Relaxed crystal structures

Sr2Pd3Bi5 (Cmc21), relaxed in r2SCAN+rVV10:
{"group": "Cmc2_1", "cell": {"a": 4.728, "b": 27.674, "c": 7.907}, "sites": [["Sr", "4a", 0, 0.0231, 0], ["Sr", "4a", 0, 0.3289, 0.0216], ["Pd", "4a", 0, 0.106, 0.7335], ["Pd", "4a", 0, 0.2726, 0.5275], ["Pd", "4a", 0, 0.4498, 0.7898], ["Bi", "4a", 0, 0.097, 0.3639], ["Bi", "4a", 0, 0.2053, 0.8163], ["Bi", "4a", 0, 0.2112, 0.2328], ["Bi", "4a", 0, 0.3799, 0.4972], ["Bi", "4a", 0, 0.4523, 0.1736]]}

Sr2Pd3Bi5 (Ibam), relaxed in r2SCAN+rVV10:
{"group": "Ibam", "cell": {"a": 11.197, "b": 13.427, "c": 7.176}, "sites": [["Sr", "8j", 0.2695, 0.3544, 0], ["Pd", "8j", 0.1026, 0.141, 0], ["Pd", "4b", 0.5, 0, 0.25], ["Bi", "4a", 0, 0, 0.25], ["Bi", "8g", 0, 0.274, 0.25], ["Bi", "8j", 0.3357, 0.0853, 0]]}

Mg3Bi2Te (C2/m), relaxed in r2SCAN+rVV10:
{"group": "C2/m", "cell": {"a": 7.978, "b": 12.144, "c": 6.933, "beta": 106.1}, "sites": [["Mg", "4i", 0.205, 0, 0.7156], ["Mg", "8j", 0.2351, 0.1672, 0.2372], ["Bi", "2a", 0, 0, 0], ["Bi", "2d", 0, 0.5, 0.5], ["Bi", "4g", 0, 0.3654, 0], ["Te", "4h", 0, 0.1832, 0.5]]}

CsPdBi (P21/m), relaxed in r2SCAN+rVV10:
{"group": "P2_1/m", "cell": {"a": 5.21, "b": 4.983, "c": 8.047, "beta": 94.19}, "sites": [["Cs", "2e", 0.2384, 0.25, 0.3492], ["Pd", "2e", 0.8452, 0.25, 0.0062], ["Bi", "2e", 0.326, 0.25, 0.8875]]}

CsZnBi (P4/nmm), relaxed in r2SCAN+rVV10:
{"group": "P4/nmm", "origin": 2, "cell": {"a": 4.873, "c": 8.745}, "sites": [["Cs", "2c", 0.25, 0.25, 0.3409], ["Zn", "2a", 0.75, 0.25, 0], ["Bi", "2c", 0.25, 0.25, 0.8264]]}

CaRhBi (Pnma), relaxed in r2SCAN+rVV10:
{"group": "Pnma", "cell": {"a": 7.348, "b": 4.691, "c": 7.928}, "sites": [["Ca", "4c", 0.0143, 0.25, 0.1986], ["Rh", "4c", 0.304, 0.25, 0.9131], ["Bi", "4c", 0.1875, 0.25, 0.5873]]}

NaRhBi (Pnma), relaxed in r2SCAN+rVV10:
{"group": "Pnma", "cell": {"a": 7.91, "b": 4.567, "c": 7.276}, "sites": [["Na", "4c", 0.0186, 0.25, 0.1742], ["Rh", "4c", 0.3736, 0.25, 0.944], ["Bi", "4c", 0.2056, 0.25, 0.6199]]}
